Relaxed surfaces of RaTe8Ac11Sb4 (P4/mmm)

Miller indices refer to the conventional cell with roughly a = 4.8 Å, c = 40.5 Å. A slab's termination, or an adsorbate's site, needn't be the most stable one. Unless it was free, the lattice is the bulk crystal's, which may come from another functional.

A (001) slab with RaTe beyond the crystal's formula (Ac11Ra2Sb4Te9), relaxed in r2SCAN+rVV10:
26
Lattice="4.7648 0 0 0 4.7648 0 0 0 56.4291" pbc="T T F"
Ra 0 0 7.941
Te 2.382 2.382 8.036
Te 0 0 11.405
Ac 2.382 2.382 11.508
Ac 0 0 14.8
Sb 2.382 2.382 14.783
Ac 2.382 2.382 18.062
Te 0 0 18.194
Te 2.382 2.382 21.455
Ac 0 0 21.591
Ac 2.382 2.382 24.839
Sb 0 0 24.886
Ac 0 0 28.215
Te 2.382 2.382 28.215
Sb 0 0 31.543
Ac 2.382 2.382 31.591
Ac 0 0 34.838
Te 2.382 2.382 34.974
Te 0 0 38.235
Ac 2.382 2.382 38.368
Ac 0 0 41.629
Sb 2.382 2.382 41.646
Ac 2.382 2.382 44.921
Te 0 0 45.024
Te 2.382 2.382 48.393
Ra 0 0 48.488

A (001) slab with AcTe beyond the crystal's formula (Ac12RaSb4Te9), relaxed in r2SCAN+rVV10:
26
Lattice="4.7648 0 0 0 4.7648 0 0 0 56.4291" pbc="T T F"
Te 2.382 2.382 7.798
Ac 0 0 8.177
Sb 0 0 11.342
Ac 2.382 2.382 11.298
Ac 0 0 14.587
Te 2.382 2.382 14.717
Te 0 0 17.975
Ac 2.382 2.382 18.122
Ac 0 0 21.369
Sb 2.382 2.382 21.402
Te 0 0 24.732
Ac 2.382 2.382 24.687
Ra 0 0 28.215
Te 2.382 2.382 28.215
Te 0 0 31.697
Ac 2.382 2.382 31.742
Sb 2.382 2.382 35.027
Ac 0 0 35.06
Ac 2.382 2.382 38.307
Te 0 0 38.454
Te 2.382 2.382 41.712
Ac 0 0 41.842
Sb 0 0 45.087
Ac 2.382 2.382 45.131
Ac 0 0 48.252
Te 2.382 2.382 48.631

A (001) slab with Ac7Sb2Te5 beyond the crystal's formula (Ac18RaSb6Te13), relaxed in r2SCAN+rVV10:
38
Lattice="4.7648 0 0 0 4.7648 0 0 0 76.7588" pbc="T T F"
Te 0 0 7.874
Ac 2.382 2.382 8.297
Ac 0 0 11.373
Te 2.382 2.382 11.497
Sb 0 0 14.771
Ac 2.382 2.382 14.773
Ac 0 0 18.133
Te 2.382 2.382 18.133
Sb 0 0 21.45
Ac 2.382 2.382 21.513
Ac 0 0 24.739
Te 2.382 2.382 24.895
Te 0 0 28.137
Ac 2.382 2.382 28.286
Ac 0 0 31.53
Sb 2.382 2.382 31.572
Te 0 0 34.895
Ac 2.382 2.382 34.859
Ra 0 0 38.379
Te 2.382 2.382 38.379
Te 0 0 41.863
Ac 2.382 2.382 41.9
Ac 0 0 45.229
Sb 2.382 2.382 45.186
Ac 2.382 2.382 48.472
Te 0 0 48.622
Te 2.382 2.382 51.863
Ac 0 0 52.019
Ac 2.382 2.382 55.245
Sb 0 0 55.309
Ac 0 0 58.625
Te 2.382 2.382 58.626
Sb 0 0 61.988
Ac 2.382 2.382 61.986
Te 2.382 2.382 65.262
Ac 0 0 65.386
Ac 2.382 2.382 68.462
Te 0 0 68.885

A (001) slab with Ra2 beyond the crystal's formula (Ac22Ra4Sb8Te16), relaxed in r2SCAN+rVV10:
50
Lattice="4.7648 0 0 0 9.5295 0 0 0 56.4291" pbc="T T F"
Ra 0 0.156 7.949
Ra 0 4.608 7.949
Te 2.382 7.147 8.059
Te 0 4.77 11.422
Te 0 9.524 11.422
Ac 2.382 2.382 11.52
Ac 2.382 7.147 11.487
Sb 2.382 2.382 14.778
Ac 0 4.766 14.799
Sb 2.382 7.147 14.789
Ac 0 9.528 14.799
Ac 2.382 2.382 18.064
Ac 2.382 7.147 18.063
Te 0 0 18.195
Te 0 4.765 18.195
Te 2.382 2.382 21.453
Te 2.382 7.147 21.456
Ac 0 0.001 21.591
Ac 0 4.763 21.591
Ac 2.382 2.382 24.835
Ac 2.382 7.147 24.837
Sb 0 0 24.886
Sb 0 4.765 24.886
Ac 0 0 28.215
Te 2.382 2.382 28.213
Ac 0 4.765 28.215
Te 2.382 7.147 28.216
Sb 0 0 31.543
Sb 0 4.765 31.543
Ac 2.382 2.382 31.592
Ac 2.382 7.147 31.595
Ac 0 4.766 34.838
Ac 0 9.528 34.838
Te 2.382 2.382 34.973
Te 2.382 7.147 34.976
Te 0 0 38.234
Te 0 4.765 38.234
Ac 2.382 2.382 38.366
Ac 2.382 7.147 38.365
Ac 0 0.002 41.63
Sb 2.382 2.382 41.64
Ac 0 4.763 41.63
Sb 2.382 7.147 41.651
Ac 2.382 2.382 44.942
Ac 2.382 7.147 44.909
Te 0 0.005 45.007
Te 0 4.759 45.007
Te 2.382 2.382 48.37
Ra 0 4.921 48.48
Ra 0 9.373 48.48

A (001) slab with Ac8RaSb2Te7 beyond the crystal's formula (Ac19Ra2Sb6Te15), relaxed in r2SCAN+rVV10:
42
Lattice="4.7648 0 0 0 4.7648 0 0 0 83.6989" pbc="T T F"
Te 2.382 2.382 7.882
Ac 0 0 8.293
Ac 2.382 2.382 11.387
Te 0 0 11.488
Ac 0 0 14.766
Sb 2.382 2.382 14.77
Te 0 0 18.122
Ac 2.382 2.382 18.087
Ra 0 0 21.615
Te 2.382 2.382 21.59
Te 0 0 25.094
Ac 2.382 2.382 25.11
Sb 2.382 2.382 28.403
Ac 0 0 28.455
Ac 2.382 2.382 31.696
Te 0 0 31.835
Te 2.382 2.382 35.092
Ac 0 0 35.222
Sb 0 0 38.517
Ac 2.382 2.382 38.476
Ac 0 0 41.849
Te 2.382 2.382 41.849
Sb 0 0 45.182
Ac 2.382 2.382 45.223
Ac 0 0 48.477
Te 2.382 2.382 48.607
Te 0 0 51.864
Ac 2.382 2.382 52.003
Ac 0 0 55.244
Sb 2.382 2.382 55.296
Te 0 0 58.604
Ac 2.382 2.382 58.589
Ra 0 0 62.084
Te 2.382 2.382 62.108
Te 0 0 65.577
Ac 2.382 2.382 65.611
Ac 0 0 68.933
Sb 2.382 2.382 68.929
Te 0 0 72.211
Ac 2.382 2.382 72.312
Ac 0 0 75.406
Te 2.382 2.382 75.817
